Orthorhombic BaGaAlSeS3 from first principles

This crystal was built from BaGaAlS4 (P4/nbm; itself a constructed crystal) by replacing 25% of the S by Se in an ordered pattern.

Method
We optimised the atoms and lattice with plane-wave r2SCAN in VASP, keeping the symmetry. We then ran the hybrid HSE06 (VASP) on the result. For comparison we relaxed it with PBEsol (VASP).

Computing times, on virtual CPUs of a shared Intel Xeon server
Method | k-points | One run
r2SCAN (VASP) | 3×3×4 | not given
PBEsol (VASP) | 3×3×4 | not given
r2SCAN+D3(BJ) (GPAW) | 3×3×4 | 4.6 min on 2 CPUs
HSE06 (VASP) | 2×2×3 | not given
DD-r2SCANH (VASP) | 2×2×3 | not given
One run is the wall time to compute the 14-atom cell from scratch, at fixed geometry with those k-points, plus any analysis of its bands, orbitals and charges, which differs between methods. One run of DD-r2SCANH (VASP) leaves out the run for its permittivity.

The formation energy's elemental references include the S8 molecule.

Structure
The crystal is orthorhombic (Aem2). Its primitive cell in POSCAR format:
BaGaAlSeS3
1.0
7.8969 -0.0045 0
-0.0045 7.8969 0
0 0 6.0153
Al S Se Ga Ba
2 6 2 2 2
Direct
0.4988 0.9988 0.0012
0.9988 0.4988 0.9988
0.8432 0.6525 0.2406
0.6525 0.8432 0.7594
0.3455 0.8455 0.2464
0.1525 0.3432 0.2406
0.3432 0.1525 0.7594
0.8455 0.3455 0.7536
0.1638 0.6638 0.7437
0.6638 0.1638 0.2563
0.4954 0.9954 0.5077
0.9954 0.4954 0.4923
0.0008 0.0008 0
0.5008 0.5008 0

Properties
Property | Method and value
Band gap (eV) | r2SCAN gives 2.91, HSE06 gives 3.53, PBEsol gives 2.29
Formation energy (eV/atom) | r2SCAN gives −1.525, PBEsol gives −1.314
Volume per atom (Å³) | r2SCAN gives 26.79, PBEsol gives 25.69
Bulk modulus (GPa) | r2SCAN gives 33, PBEsol gives 34

In r2SCAN the gap is indirect; the valence edge is mainly S p and Se p.

Stability
At 0 K, PBEsol finds no imaginary vibration at the zone centre. Its r2SCAN energy of mixing from BaGaAlS4 and BaGaAlSe4 in the P4/nbm structure is +5 meV/atom.